Relaxed structures from a DFT study of a free-standing 0.85 nm thick (100) film of TiN (Fm-3m); 4 atomic layers

They can include metastable forms, forms that only their symmetry keeps from distorting, and reference structures, such as a clean host or a free molecule. Many lattices were held, and may come from another functional.

A film (4 N and 4 Ti atoms), relaxed in PBEsol:
8
Lattice="2.9943 0 0 0 2.9943 0 0 0 21.4" pbc="T T F"
N 0 0 7.508
Ti 1.497 1.497 7.669
N 1.497 1.497 9.626
Ti 0 0 9.685
Ti 1.497 1.497 11.715
N 0 0 11.774
Ti 0 0 13.731
N 1.497 1.497 13.892

A film (4 N and 4 Ti atoms), relaxed in r2SCAN:
8
Lattice="2.9943 0 0 0 2.9943 0 0 0 21.4" pbc="T T F"
N 0 0 7.478
Ti 1.497 1.497 7.64
N 1.497 1.497 9.609
Ti 0 0 9.685
Ti 1.497 1.497 11.715
N 0 0 11.791
Ti 0 0 13.76
N 1.497 1.497 13.922
